Relaxed structures from a DFT study of the reaction OH* + CF3COOH → O2CCF3* + H2O (surface group's replacement) on hydroxylated α-Al2O3(0001), with 15.3 bridging OH per nm²

They can include metastable forms and reference structures, such as a clean host or a free molecule. Learned potentials proposed many of the starting structures, and made any amorphous part.

A slab (Al49C2F3H20O85), relaxed in r2SCAN+rVV10 with the first 35 atoms held:
159
Lattice="12.5758 0 0 -6.2879 10.891 0 0 0 25" pbc="T T F"
Al 0.001 0 6
Al 8.085 1.556 6
Al 3.594 3.112 6
Al -0.897 4.668 6
Al 7.187 6.224 6
Al 2.696 7.78 6
Al -1.796 9.335 6
O 11.002 0.59 6.137
O 1.299 1.069 6.137
O 3.871 1.453 6.137
O 6.511 2.146 6.137
O 9.383 2.625 6.137
O -0.621 3.009 6.137
O 2.019 3.702 6.137
O 4.892 4.181 6.137
O 7.464 4.565 6.137
O -2.472 5.258 6.137
O 0.401 5.737 6.137
O 2.972 6.121 6.137
O 5.612 6.814 6.137
O -4.091 7.293 6.137
O -1.519 7.677 6.137
O 1.121 8.369 6.137
O 3.994 8.848 6.137
O 6.565 9.233 6.137
O -3.37 9.925 6.137
O -0.498 10.404 6.137
O 2.074 10.788 6.137
Al 5.39 1.038 7.002
Al 0.899 2.594 7.002
Al 8.984 4.149 7.002
Al 4.492 5.705 7.002
Al 0.001 7.261 7.002
Al -4.49 8.817 7.002
Al 3.594 10.373 7.002
Al 2.695 0.518 7.284
Al 10.78 2.072 7.281
Al 6.291 3.63 7.281
Al 1.798 5.188 7.281
Al -2.696 6.743 7.277
Al 5.389 8.299 7.283
Al 0.901 9.855 7.279
O 4.276 0.07 8.281
O 6.789 0.559 8.275
O 9.6 0.932 8.277
O -0.213 1.622 8.282
O 2.297 2.125 8.295
O 5.11 2.494 8.286
O 7.871 3.175 8.278
O 10.382 3.668 8.273
O 0.622 4.044 8.29
O 3.377 4.724 8.289
O 5.886 5.219 8.285
O 8.697 5.598 8.274
O -1.12 6.291 8.268
O 1.401 6.781 8.275
O 4.204 7.149 8.281
O 6.97 7.844 8.277
O -3.092 8.341 8.273
O -0.285 8.714 8.275
O 2.48 9.4 8.276
O 4.993 9.893 8.277
O -4.774 10.271 8.278
Al -0.909 4.668 9.139
Al 7.187 6.222 9.148
Al -1.799 9.338 9.149
Al 8.091 1.55 9.152
Al 3.603 3.109 9.158
Al 2.695 7.783 9.156
Al -6.287 10.889 9.159
Al 5.399 1.034 9.614
Al 0.896 2.592 9.622
Al 8.975 4.143 9.609
Al 4.494 5.705 9.617
Al -0.008 7.281 9.594
Al -4.495 8.817 9.61
Al 3.596 10.365 9.616
O 0.174 5.638 10.423
O 8.365 0.116 10.459
O 11.19 0.475 10.467
O 1.116 0.966 10.471
O 3.866 1.675 10.458
O 6.706 2.036 10.458
O 9.202 2.516 10.465
O -0.623 3.232 10.464
O 2.217 3.613 10.541
O 4.682 4.084 10.52
O 7.462 4.787 10.458
O -2.298 5.139 10.46
O 2.968 6.3 10.471
O 5.804 6.702 10.458
O 8.31 7.184 10.451
O -1.52 7.902 10.454
O 1.316 8.244 10.452
O 3.809 8.727 10.456
O 6.566 9.459 10.46
O -3.182 9.81 10.461
O -0.675 10.295 10.465
Al 1.7 5.221 11.303
Al 2.694 0.5 11.386
Al 10.781 2.063 11.392
Al 6.306 3.639 11.394
Al -2.689 6.742 11.381
Al 5.398 8.297 11.407
Al 0.922 9.832 11.384
Al 12.552 0.007 11.741
Al 8.065 1.571 11.723
Al 3.61 3.08 11.741
Al -0.948 4.675 11.714
Al 7.19 6.255 11.712
Al 2.72 7.769 11.743
Al -1.804 9.348 11.719
O 5.165 2.623 12.529
O 1.576 6.623 12.532
O 6.95 0.429 12.613
H 4.84 0.577 12.636
O 9.604 1.098 12.566
O -0.422 1.538 12.63
O 2.46 1.976 12.61
O 7.661 3.099 12.624
O -2.049 3.547 12.614
O 0.616 4.244 12.554
O 6.025 5.15 12.574
O 8.719 5.761 12.558
O -1.316 6.208 12.607
H -0.572 6.833 12.618
O 4.254 7.364 12.602
O 6.798 7.774 12.601
O -2.936 8.221 12.598
H 7.544 8.394 12.628
O -0.263 8.86 12.559
O 2.282 9.296 12.612
O 5.119 9.775 12.586
O -4.762 10.427 12.562
O -2.21 10.865 12.621
H 0.331 2.15 12.661
H 8.415 3.712 12.668
H 4.547 6.446 12.689
H 3.047 9.895 12.659
O 3.253 4.491 13.002
H 7.354 0.138 13.434
H 2.828 1.659 13.438
H 5.453 2.661 13.438
H -1.659 3.273 13.447
H 0.71 4.605 13.441
H -2.569 7.945 13.441
H 5.35 9.415 13.445
H 9.777 1.33 13.478
H 6.294 4.906 13.461
H 8.875 6.008 13.469
H 1.712 6.393 13.463
H -0.089 9.101 13.469
H -4.596 10.622 13.484
C 2.988 4.597 14.246
O 2.089 5.25 14.761
F 3.805 2.489 15.099
F 5.205 4.146 15.113
C 3.899 3.832 15.26
F 3.564 4.104 16.51

A slab (Al49C2F3H20O85), relaxed in r2SCAN+rVV10 with the first 35 atoms held:
159
Lattice="12.5758 0 0 -6.2879 10.891 0 0 0 25" pbc="T T F"
Al 0.001 0 6
Al 8.085 1.556 6
Al 3.594 3.112 6
Al -0.897 4.668 6
Al 7.187 6.224 6
Al 2.696 7.78 6
Al -1.796 9.335 6
O 11.002 0.59 6.137
O 1.299 1.069 6.137
O 3.871 1.453 6.137
O 6.511 2.146 6.137
O 9.383 2.625 6.137
O -0.621 3.009 6.137
O 2.019 3.702 6.137
O 4.892 4.181 6.137
O 7.464 4.565 6.137
O -2.472 5.258 6.137
O 0.401 5.737 6.137
O 2.972 6.121 6.137
O 5.612 6.814 6.137
O -4.091 7.293 6.137
O -1.519 7.677 6.137
O 1.121 8.369 6.137
O 3.994 8.848 6.137
O 6.565 9.233 6.137
O -3.37 9.925 6.137
O -0.498 10.404 6.137
O 2.074 10.788 6.137
Al 5.39 1.038 7.002
Al 0.899 2.594 7.002
Al 8.984 4.149 7.002
Al 4.492 5.705 7.002
Al 0.001 7.261 7.002
Al -4.49 8.817 7.002
Al 3.594 10.373 7.002
Al 2.696 0.518 7.279
Al 10.779 2.075 7.279
Al 6.29 3.632 7.281
Al 1.797 5.187 7.281
Al -2.694 6.742 7.281
Al 5.391 8.299 7.283
Al 0.899 9.856 7.281
O 4.278 0.065 8.279
O 6.79 0.561 8.277
O 9.599 0.934 8.277
O -0.215 1.62 8.278
O 2.299 2.112 8.27
O 5.108 2.489 8.276
O 7.869 3.178 8.28
O 10.382 3.671 8.274
O 0.615 4.047 8.278
O 3.373 4.738 8.29
O 5.888 5.227 8.275
O 8.7 5.601 8.277
O -1.11 6.29 8.281
O 1.402 6.786 8.284
O 4.199 7.151 8.292
O 6.969 7.845 8.278
O -3.09 8.339 8.276
O -0.278 8.712 8.284
O 2.474 9.401 8.285
O 4.991 9.894 8.277
O -4.774 10.267 8.276
Al 3.598 3.103 9.146
Al -0.899 4.664 9.149
Al 7.185 6.221 9.149
Al 8.088 1.558 9.152
Al 2.69 7.786 9.159
Al -1.795 9.336 9.15
Al -6.285 10.887 9.152
Al 5.393 1.038 9.612
Al 0.89 2.581 9.602
Al 8.982 4.153 9.612
Al 4.484 5.707 9.621
Al -0.002 7.267 9.613
Al -4.491 8.819 9.609
Al 3.594 10.381 9.612
O 2.211 3.564 10.441
O 8.36 0.128 10.458
O 11.188 0.484 10.465
O 1.115 0.961 10.46
O 3.876 1.674 10.462
O 6.697 2.037 10.467
O 9.201 2.525 10.466
O -0.619 3.241 10.453
O 4.708 4.075 10.461
O 7.463 4.79 10.46
O -2.281 5.151 10.46
O 0.232 5.652 10.475
O 2.937 6.347 10.519
O 5.798 6.702 10.46
O 8.297 7.188 10.459
O -1.522 7.903 10.461
O 1.305 8.244 10.505
O 3.813 8.741 10.456
O 6.567 9.459 10.457
O -3.183 9.816 10.462
O -0.679 10.299 10.465
Al 1.801 5.107 11.343
Al 2.699 0.519 11.391
Al 10.787 2.086 11.392
Al 6.295 3.632 11.39
Al -2.703 6.743 11.381
Al 5.41 8.304 11.384
Al 0.901 9.864 11.389
Al -0.018 0.03 11.724
Al 8.067 1.582 11.725
Al 3.587 3.126 11.721
Al -0.91 4.704 11.725
Al 7.164 6.244 11.722
Al 2.714 7.835 11.737
Al -1.818 9.357 11.719
O 0.636 4.265 12.537
O 4.249 7.323 12.536
O 6.935 0.449 12.608
O 9.61 1.111 12.567
O -0.416 1.555 12.619
O 2.443 2.009 12.59
O 5.119 2.66 12.571
O 7.665 3.103 12.626
O -2.033 3.571 12.607
O 3.159 4.666 12.58
O 6.037 5.115 12.604
H 3.902 5.291 12.612
O 8.705 5.766 12.558
O -1.334 6.23 12.614
H -0.649 6.915 12.63
O 6.773 7.77 12.62
O -2.955 8.231 12.595
H 7.531 8.379 12.647
O -0.277 8.872 12.573
O 2.292 9.364 12.588
O 5.14 9.787 12.593
H 3.033 9.993 12.628
O -4.766 10.442 12.564
O -2.217 10.875 12.625
H 4.82 0.603 12.655
H 0.335 2.172 12.653
H 8.417 3.719 12.65
O 1.646 6.798 12.922
H 7.307 0.173 13.45
H -1.648 3.309 13.447
H 6.409 4.841 13.445
H -2.606 7.963 13.448
H 5.48 9.513 13.448
H 9.778 1.354 13.477
H 2.772 1.762 13.457
H 5.284 2.904 13.481
H 0.798 4.57 13.452
H 8.892 5.988 13.47
H 4.427 7.507 13.457
H -0.14 9.161 13.476
H -4.595 10.673 13.476
C 1.534 6.6 14.188
O 1.083 5.611 14.736
F 3.19 8.225 14.968
F 1.091 8.789 15.113
C 1.95 7.746 15.177
F 1.917 7.301 16.429

A slab (Al49C2F3H22O86), relaxed in r2SCAN+rVV10 with the first 35 atoms held:
162
Lattice="12.5758 0 0 -6.2879 10.891 0 0 0 25" pbc="T T F"
Al 0.001 0 6
Al 8.085 1.556 6
Al 3.594 3.112 6
Al -0.897 4.668 6
Al 7.187 6.224 6
Al 2.696 7.78 6
Al -1.796 9.335 6
O 11.002 0.59 6.137
O 1.299 1.069 6.137
O 3.871 1.453 6.137
O 6.511 2.146 6.137
O 9.383 2.625 6.137
O -0.621 3.009 6.137
O 2.019 3.702 6.137
O 4.892 4.181 6.137
O 7.464 4.565 6.137
O -2.472 5.258 6.137
O 0.401 5.737 6.137
O 2.972 6.121 6.137
O 5.612 6.814 6.137
O -4.091 7.293 6.137
O -1.519 7.677 6.137
O 1.121 8.369 6.137
O 3.994 8.848 6.137
O 6.565 9.233 6.137
O -3.37 9.925 6.137
O -0.498 10.404 6.137
O 2.074 10.789 6.137
Al 5.391 1.038 7.002
Al 0.899 2.594 7.002
Al 8.984 4.149 7.002
Al 4.492 5.705 7.002
Al 0.001 7.261 7.002
Al -4.491 8.817 7.002
Al 3.594 10.373 7.002
Al 2.695 0.517 7.281
Al 10.78 2.074 7.282
Al 6.291 3.631 7.28
Al 1.796 5.188 7.279
Al -2.694 6.743 7.28
Al 5.39 8.299 7.282
Al 0.9 9.854 7.281
O 4.276 0.066 8.28
O 6.79 0.559 8.278
O 9.599 0.932 8.279
O -0.214 1.621 8.282
O 2.297 2.117 8.28
O 5.108 2.489 8.277
O 7.869 3.176 8.28
O 10.382 3.67 8.276
O 0.617 4.044 8.28
O 3.377 4.733 8.28
O 5.889 5.226 8.279
O 8.698 5.6 8.277
O -1.116 6.29 8.275
O 1.401 6.782 8.278
O 4.206 7.154 8.283
O 6.969 7.844 8.281
O -3.094 8.339 8.277
O -0.284 8.713 8.277
O 2.48 9.4 8.28
O 4.993 9.893 8.28
O -4.775 10.269 8.279
Al 3.597 3.111 9.134
Al -0.9 4.668 9.148
Al 0.002 -0.001 9.155
Al 8.089 1.553 9.153
Al 7.189 6.222 9.152
Al 2.694 7.78 9.156
Al -1.797 9.334 9.152
Al 5.394 1.033 9.61
Al 0.896 2.595 9.615
Al 8.98 4.147 9.612
Al 4.491 5.708 9.608
Al -0.005 7.268 9.608
Al -4.494 8.817 9.613
Al 3.593 10.371 9.615
O 0.203 5.631 10.446
O 8.361 0.118 10.464
O 11.188 0.478 10.47
O 1.116 0.967 10.47
O 3.866 1.672 10.453
O 6.696 2.033 10.466
O 9.199 2.518 10.467
O -0.62 3.232 10.467
O 2.208 3.6 10.482
O 4.706 4.074 10.469
O 7.461 4.787 10.463
O -2.29 5.143 10.463
O 2.97 6.329 10.476
O 5.796 6.699 10.469
O 8.298 7.186 10.464
O -1.524 7.901 10.459
O 1.309 8.257 10.461
O 3.808 8.737 10.47
O 6.565 9.457 10.466
O -3.188 9.813 10.468
O -0.683 10.297 10.465
Al 2.694 0.512 11.397
Al 10.782 2.073 11.395
Al 6.303 3.628 11.392
Al 1.759 5.199 11.37
Al -2.694 6.739 11.387
Al 5.395 8.297 11.393
Al 0.901 9.849 11.391
Al 12.554 0.022 11.729
Al 8.066 1.572 11.725
Al 3.596 3.096 11.679
Al -0.922 4.683 11.721
Al 7.168 6.244 11.725
Al 2.675 7.794 11.736
Al -1.818 9.353 11.724
O 6.935 0.443 12.606
O 9.606 1.098 12.57
O -0.423 1.543 12.629
O 2.458 2.025 12.607
O 5.12 2.654 12.558
O 7.664 3.096 12.625
O -2.044 3.556 12.61
O 0.629 4.244 12.585
O 3.248 4.665 12.637
O 6.033 5.113 12.605
H 3.991 5.309 12.599
O 8.706 5.763 12.565
O -1.323 6.21 12.612
O 1.543 6.66 12.569
H -0.577 6.833 12.634
O 4.221 7.308 12.57
O 6.765 7.764 12.627
O -2.948 8.223 12.604
O -0.277 8.876 12.565
O 2.271 9.316 12.63
O 5.139 9.776 12.608
O -4.768 10.447 12.575
O -2.221 10.877 12.622
H 4.824 0.595 12.651
H 0.326 2.162 12.669
H 8.419 3.709 12.655
H 7.521 8.375 12.655
H 3.022 9.933 12.658
H 7.305 0.167 13.448
H -2.577 7.947 13.445
H 5.512 9.503 13.45
H 9.776 1.341 13.479
H 2.807 1.77 13.465
H 5.287 2.834 13.483
H -1.667 3.293 13.453
H 0.705 4.611 13.477
H 6.393 4.837 13.451
H 8.885 5.993 13.476
H 1.633 6.443 13.504
H 4.377 7.55 13.483
H -0.108 9.104 13.479
H -4.599 10.685 13.486
H 3.118 4.363 13.829
O 3.094 3.999 14.946
O 1.31 5.355 15.168
C 2.126 4.541 15.584
F 1.58 2.741 17.014
C 2.011 4.018 17.036
F 3.197 4.039 17.659
F 1.149 4.732 17.754

A slab (Al49C2F3H22O86), relaxed in r2SCAN+rVV10 with the first 35 atoms held:
162
Lattice="12.5758 0 0 -6.2879 10.891 0 0 0 25" pbc="T T F"
Al 0.001 0 6
Al 8.085 1.556 6
Al 3.594 3.112 6
Al -0.897 4.668 6
Al 7.187 6.224 6
Al 2.696 7.78 6
Al -1.796 9.335 6
O 11.002 0.59 6.137
O 1.299 1.069 6.137
O 3.871 1.453 6.137
O 6.511 2.146 6.137
O 9.383 2.625 6.137
O -0.621 3.009 6.137
O 2.019 3.702 6.137
O 4.892 4.181 6.137
O 7.464 4.565 6.137
O -2.472 5.258 6.137
O 0.401 5.737 6.137
O 2.972 6.121 6.137
O 5.612 6.814 6.137
O -4.091 7.293 6.137
O -1.519 7.677 6.137
O 1.121 8.369 6.137
O 3.994 8.848 6.137
O 6.565 9.233 6.137
O -3.37 9.925 6.137
O -0.498 10.404 6.137
O 2.074 10.789 6.137
Al 5.391 1.038 7.002
Al 0.899 2.594 7.002
Al 8.984 4.149 7.002
Al 4.492 5.705 7.002
Al 0.001 7.261 7.002
Al -4.491 8.817 7.002
Al 3.594 10.373 7.002
Al 2.695 0.517 7.281
Al 10.78 2.075 7.282
Al 6.291 3.63 7.281
Al 1.796 5.188 7.279
Al -2.695 6.742 7.282
Al 5.391 8.299 7.282
Al 0.9 9.855 7.281
O 4.276 0.065 8.279
O 6.79 0.559 8.278
O 9.599 0.932 8.279
O -0.215 1.622 8.282
O 2.297 2.118 8.278
O 5.108 2.488 8.275
O 7.869 3.177 8.281
O 10.382 3.67 8.277
O 0.616 4.045 8.281
O 3.376 4.734 8.278
O 5.889 5.227 8.278
O 8.699 5.599 8.28
O -1.115 6.289 8.279
O 1.4 6.782 8.278
O 4.207 7.155 8.28
O 6.97 7.844 8.281
O -3.093 8.338 8.278
O -0.284 8.712 8.279
O 2.48 9.401 8.28
O 4.993 9.894 8.279
O -4.775 10.269 8.279
Al 3.598 3.112 9.133
Al -0.902 4.666 9.149
Al 8.088 1.555 9.155
Al 7.189 6.221 9.156
Al 2.695 7.781 9.151
Al -1.797 9.334 9.153
Al -6.286 10.889 9.153
Al 5.395 1.032 9.61
Al 0.896 2.594 9.613
Al 8.977 4.149 9.616
Al 4.495 5.706 9.605
Al -0.005 7.269 9.608
Al -4.493 8.814 9.613
Al 3.592 10.374 9.614
O 3.863 1.667 10.449
O 8.361 0.12 10.464
O 11.188 0.479 10.469
O 1.116 0.967 10.469
O 6.693 2.033 10.467
O 9.2 2.519 10.466
O -0.618 3.235 10.468
O 2.207 3.596 10.478
O 4.703 4.072 10.461
O 7.457 4.787 10.467
O -2.287 5.143 10.467
O 0.209 5.634 10.458
O 2.971 6.337 10.468
O 5.795 6.701 10.467
O 8.298 7.184 10.467
O -1.522 7.899 10.464
O 1.308 8.258 10.465
O 3.81 8.74 10.467
O 6.566 9.457 10.465
O -3.188 9.812 10.467
O -0.683 10.296 10.465
Al 2.692 0.509 11.392
Al 10.782 2.073 11.395
Al 6.293 3.621 11.41
Al 1.775 5.201 11.356
Al -2.695 6.739 11.393
Al 5.398 8.296 11.391
Al 0.901 9.853 11.396
Al 12.553 0.02 11.727
Al 8.064 1.578 11.727
Al 3.598 3.086 11.679
Al -0.917 4.685 11.724
Al 7.165 6.236 11.731
Al 2.681 7.806 11.724
Al -1.818 9.355 11.724
O 6.931 0.445 12.598
O 9.606 1.1 12.57
O -0.421 1.541 12.629
O 2.462 2.021 12.62
O 5.11 2.664 12.57
O 7.665 3.099 12.622
O -2.036 3.557 12.612
O 0.646 4.234 12.576
O 3.254 4.679 12.596
O 6.013 5.119 12.595
H 4.031 5.284 12.556
O 8.706 5.763 12.567
O -1.318 6.209 12.623
O 1.552 6.665 12.585
H -0.577 6.838 12.639
O 4.217 7.316 12.569
O 6.764 7.762 12.627
O -2.948 8.224 12.604
O -0.278 8.878 12.572
O 2.271 9.318 12.63
O 5.14 9.776 12.608
O -4.768 10.445 12.572
O -2.22 10.88 12.62
H 4.82 0.606 12.656
H 0.334 2.151 12.663
H 8.41 3.721 12.654
H 7.522 8.37 12.655
H 3.017 9.941 12.663
H 2.869 1.727 13.44
H 5.514 9.503 13.449
H 7.268 0.203 13.463
H 9.767 1.341 13.481
H 5.167 2.934 13.496
H -1.671 3.281 13.456
H 0.739 4.486 13.498
H 6.272 4.848 13.48
H 8.873 5.977 13.484
H 1.771 6.493 13.503
H 4.379 7.562 13.48
H -2.587 7.953 13.451
H -0.12 9.137 13.48
H -4.602 10.69 13.483
H 2.953 4.628 13.776
O 2.652 4.685 14.917
O 4.633 3.659 15.25
C 3.607 4.197 15.631
C 3.348 4.38 17.146
F 2.143 3.899 17.49
F 3.372 5.69 17.457
F 4.268 3.763 17.883

A slab (Al49C2F3H22O86), relaxed in r2SCAN+rVV10 with the first 35 atoms held:
162
Lattice="12.5758 0 0 -6.2879 10.891 0 0 0 25" pbc="T T F"
Al 0.001 0 6
Al 8.085 1.556 6
Al 3.594 3.112 6
Al -0.897 4.668 6
Al 7.187 6.224 6
Al 2.696 7.78 6
Al -1.796 9.335 6
O 11.002 0.59 6.137
O 1.299 1.069 6.137
O 3.871 1.453 6.137
O 6.511 2.146 6.137
O 9.383 2.625 6.137
O -0.621 3.009 6.137
O 2.019 3.702 6.137
O 4.892 4.181 6.137
O 7.464 4.565 6.137
O -2.472 5.258 6.137
O 0.401 5.737 6.137
O 2.972 6.121 6.137
O 5.612 6.814 6.137
O -4.091 7.293 6.137
O -1.519 7.677 6.137
O 1.121 8.369 6.137
O 3.994 8.848 6.137
O 6.565 9.233 6.137
O -3.37 9.925 6.137
O -0.498 10.404 6.137
O 2.074 10.789 6.137
Al 5.391 1.038 7.002
Al 0.899 2.594 7.002
Al 8.984 4.149 7.002
Al 4.492 5.705 7.002
Al 0.001 7.261 7.002
Al -4.491 8.817 7.002
Al 3.594 10.373 7.002
Al 2.695 0.517 7.281
Al 10.779 2.074 7.282
Al 6.291 3.63 7.28
Al 1.796 5.188 7.278
Al -2.695 6.743 7.281
Al 5.391 8.299 7.282
Al 0.899 9.855 7.281
O 4.276 0.065 8.279
O 6.79 0.559 8.279
O 9.598 0.932 8.279
O -0.214 1.622 8.283
O 2.298 2.117 8.279
O 5.108 2.488 8.275
O 7.868 3.176 8.281
O 10.382 3.669 8.277
O 0.617 4.045 8.282
O 3.375 4.733 8.278
O 5.889 5.226 8.278
O 8.699 5.599 8.279
O -1.115 6.29 8.278
O 1.4 6.783 8.278
O 4.206 7.155 8.278
O 6.97 7.844 8.28
O -3.093 8.338 8.277
O -0.284 8.712 8.279
O 2.479 9.401 8.28
O 4.993 9.894 8.279
O -4.775 10.269 8.279
Al 3.599 3.112 9.131
Al -0.904 4.667 9.148
Al 8.088 1.554 9.156
Al 7.189 6.222 9.156
Al 2.696 7.782 9.151
Al -1.799 9.334 9.153
Al -6.286 10.888 9.155
Al 5.396 1.031 9.61
Al 0.895 2.592 9.614
Al 8.976 4.149 9.618
Al 4.497 5.707 9.603
Al -0.007 7.273 9.606
Al -4.495 8.814 9.614
Al 3.592 10.374 9.616
O 8.361 0.12 10.464
O 11.188 0.479 10.47
O 1.116 0.966 10.471
O 3.865 1.663 10.452
O 6.69 2.033 10.47
O 9.201 2.519 10.466
O -0.615 3.236 10.471
O 2.207 3.596 10.481
O 4.699 4.068 10.461
O 7.455 4.787 10.467
O -2.287 5.142 10.467
O 0.207 5.637 10.453
O 2.973 6.335 10.465
O 5.795 6.705 10.461
O 8.299 7.184 10.465
O -1.523 7.899 10.464
O 1.309 8.256 10.465
O 3.809 8.739 10.467
O 6.565 9.457 10.466
O -3.188 9.81 10.468
O -0.683 10.294 10.465
Al 1.767 5.208 11.34
Al 2.691 0.503 11.395
Al 10.782 2.073 11.399
Al 6.295 3.623 11.415
Al -2.695 6.737 11.395
Al 5.397 8.295 11.396
Al 0.902 9.853 11.396
Al 12.552 0.018 11.73
Al 8.064 1.579 11.729
Al 3.599 3.069 11.673
Al -0.916 4.684 11.724
Al 7.165 6.238 11.729
Al 2.682 7.807 11.728
Al -1.816 9.352 11.725
H 4.072 5.273 12.515
O 6.93 0.445 12.598
O 9.605 1.102 12.571
O -0.42 1.54 12.63
O 2.459 2.02 12.618
O 5.104 2.674 12.59
O 7.661 3.099 12.621
O -2.032 3.558 12.614
O 0.655 4.243 12.581
O 3.277 4.683 12.579
O 5.999 5.127 12.571
O 8.706 5.762 12.564
O -1.315 6.207 12.622
O 1.564 6.658 12.588
H -0.576 6.838 12.642
O 4.217 7.318 12.574
O 6.764 7.761 12.624
O -2.947 8.222 12.604
O -0.276 8.875 12.571
O 2.27 9.319 12.629
O 5.137 9.776 12.606
O -4.768 10.443 12.573
O -2.221 10.877 12.622
H 4.821 0.6 12.664
H 0.336 2.148 12.668
H 8.399 3.728 12.664
H 7.52 8.371 12.657
H 3.018 9.939 12.665
H 2.855 1.734 13.446
H 7.27 0.2 13.461
H 9.766 1.339 13.484
H 5.183 2.994 13.498
H -1.669 3.282 13.459
H 0.731 4.551 13.487
H 6.155 4.908 13.496
H 8.868 5.969 13.484
H 1.81 6.486 13.503
H 4.369 7.548 13.492
H -2.591 7.952 13.453
H -0.115 9.13 13.479
H 5.489 9.504 13.457
H -4.601 10.676 13.486
H 3.001 4.724 13.651
O 2.798 5.079 14.894
O 4.893 4.286 15.134
C 3.952 5.01 15.439
F 4.462 7.254 15.918
C 4.169 6.077 16.539
F 5.185 5.787 17.345
F 3.082 6.282 17.286

A slab (Al49C2F3H22O86), relaxed in r2SCAN+rVV10 with the first 35 atoms held:
162
Lattice="12.5758 0 0 -6.2879 10.891 0 0 0 25" pbc="T T F"
Al 0.001 0 6
Al 8.085 1.556 6
Al 3.594 3.112 6
Al -0.897 4.668 6
Al 7.187 6.224 6
Al 2.696 7.78 6
Al -1.796 9.335 6
O 11.002 0.59 6.137
O 1.299 1.069 6.137
O 3.871 1.453 6.137
O 6.511 2.146 6.137
O 9.383 2.625 6.137
O -0.621 3.009 6.137
O 2.019 3.702 6.137
O 4.892 4.181 6.137
O 7.464 4.565 6.137
O -2.472 5.258 6.137
O 0.401 5.737 6.137
O 2.972 6.121 6.137
O 5.612 6.814 6.137
O -4.091 7.293 6.137
O -1.519 7.677 6.137
O 1.121 8.369 6.137
O 3.994 8.848 6.137
O 6.565 9.233 6.137
O -3.37 9.925 6.137
O -0.498 10.404 6.137
O 2.074 10.788 6.137
Al 5.39 1.038 7.002
Al 0.899 2.594 7.002
Al 8.984 4.149 7.002
Al 4.492 5.705 7.002
Al 0.001 7.261 7.002
Al -4.49 8.817 7.002
Al 3.594 10.373 7.002
Al 2.695 0.518 7.281
Al 10.78 2.074 7.282
Al 6.291 3.631 7.28
Al 1.796 5.188 7.28
Al -2.694 6.743 7.28
Al 5.39 8.299 7.283
Al 0.899 9.854 7.281
O 4.276 0.066 8.28
O 6.79 0.559 8.278
O 9.599 0.932 8.279
O -0.214 1.621 8.282
O 2.297 2.118 8.28
O 5.108 2.49 8.277
O 7.869 3.176 8.281
O 10.382 3.669 8.277
O 0.617 4.044 8.281
O 3.376 4.733 8.281
O 5.889 5.226 8.28
O 8.698 5.6 8.277
O -1.116 6.29 8.275
O 1.401 6.782 8.278
O 4.206 7.154 8.283
O 6.969 7.844 8.281
O -3.094 8.339 8.277
O -0.284 8.713 8.278
O 2.48 9.401 8.28
O 4.993 9.893 8.28
O -4.775 10.269 8.279
Al 3.597 3.111 9.135
Al -0.901 4.668 9.148
Al 0.002 -0.001 9.155
Al 8.089 1.553 9.153
Al 7.189 6.222 9.152
Al 2.694 7.781 9.156
Al -1.797 9.334 9.152
Al 5.394 1.033 9.61
Al 0.895 2.595 9.616
Al 8.98 4.147 9.612
Al 4.49 5.708 9.609
Al -0.005 7.268 9.608
Al -4.494 8.817 9.613
Al 3.593 10.371 9.615
O 0.202 5.631 10.445
O 8.362 0.118 10.465
O 11.188 0.478 10.47
O 1.116 0.967 10.47
O 3.866 1.672 10.453
O 6.697 2.032 10.466
O 9.199 2.518 10.468
O -0.62 3.232 10.467
O 2.208 3.601 10.484
O 4.705 4.074 10.471
O 7.461 4.787 10.463
O -2.291 5.142 10.463
O 2.97 6.329 10.477
O 5.795 6.699 10.469
O 8.298 7.186 10.464
O -1.524 7.901 10.46
O 1.309 8.258 10.46
O 3.808 8.737 10.471
O 6.565 9.457 10.466
O -3.188 9.813 10.468
O -0.683 10.297 10.466
Al 2.694 0.512 11.396
Al 10.782 2.073 11.397
Al 6.303 3.628 11.391
Al 1.757 5.199 11.37
Al -2.694 6.738 11.387
Al 5.395 8.297 11.393
Al 0.902 9.848 11.391
Al 12.554 0.022 11.729
Al 8.066 1.572 11.725
Al 3.596 3.096 11.682
Al -0.922 4.683 11.72
Al 7.168 6.244 11.725
Al 2.676 7.794 11.736
Al -1.819 9.352 11.724
O 6.936 0.442 12.607
H 4.825 0.593 12.649
O 9.606 1.098 12.571
O -0.422 1.543 12.63
O 2.46 2.024 12.609
O 5.122 2.653 12.557
O 7.664 3.096 12.626
O -2.043 3.556 12.612
O 0.629 4.245 12.585
O 3.25 4.665 12.64
O 6.032 5.113 12.604
H 3.993 5.309 12.601
O 8.706 5.763 12.565
O -1.324 6.21 12.611
O 1.542 6.66 12.566
H -0.579 6.834 12.631
O 4.221 7.308 12.571
O 6.766 7.764 12.627
O -2.948 8.223 12.604
O -0.277 8.876 12.565
O 2.271 9.316 12.631
O 5.14 9.776 12.609
O -4.767 10.446 12.574
O -2.221 10.877 12.622
H 0.326 2.162 12.669
H 8.418 3.709 12.655
H 7.522 8.374 12.654
H 3.022 9.932 12.659
H 7.309 0.164 13.447
H -2.577 7.947 13.446
H 5.513 9.502 13.45
H 9.775 1.344 13.48
H 2.814 1.762 13.463
H 5.298 2.82 13.482
H -1.663 3.296 13.455
H 0.701 4.617 13.475
H 6.39 4.839 13.452
H 8.885 5.992 13.476
H 1.612 6.446 13.504
H 4.376 7.55 13.484
H -0.108 9.103 13.479
H -4.597 10.68 13.486
H 3.103 4.389 13.826
O 3.064 4.047 14.96
O 1.261 5.383 15.139
C 2.087 4.591 15.579
C 2.001 4.15 17.06
F 2.02 2.81 17.16
F 0.889 4.592 17.642
F 3.053 4.628 17.746
